Relaxed surfaces of VCrGeC (P-3m1)

Miller indices refer to the conventional cell with roughly a = 3.0 Å, c = 12.2 Å. A slab's termination, or an adsorbate's site, needn't be the most stable one. Unless it was free, the lattice is the bulk crystal's, which may come from another functional.

A (0001) slab with CCr2Ge2 beyond the crystal's formula (C3Cr4Ge4V2), relaxed in r2SCAN:
13
Lattice="2.9983 0 0 -1.4992 2.5966 0 0 0 32.8939" pbc="T T F"
Ge 1.499 0.866 7.099
Cr 0 1.731 9.301
C 0 0 10.319
Cr 1.499 0.866 11.35
Ge 0 1.731 13.395
V 1.499 0.866 15.373
C 0 0 16.445
V 0 1.731 17.517
Ge 1.499 0.866 19.496
Cr 0 1.731 21.54
C 0 0 22.571
Cr 1.499 0.866 23.59
Ge 0 1.731 25.791

A (0001) slab with CGe2V2 beyond the crystal's formula (C3Cr2Ge4V4), relaxed in r2SCAN:
13
Lattice="2.9983 0 0 -1.4992 2.5966 0 0 0 32.8685" pbc="T T F"
Ge 0 1.731 7.08
V 1.499 0.866 9.257
C 0 0 10.309
V 0 1.731 11.395
Ge 1.499 0.866 13.376
Cr 0 1.731 15.404
C 0 0 16.435
Cr 1.499 0.866 17.465
Ge 0 1.731 19.494
V 1.499 0.866 21.474
C 0 0 22.56
V 0 1.731 23.612
Ge 1.499 0.866 25.789
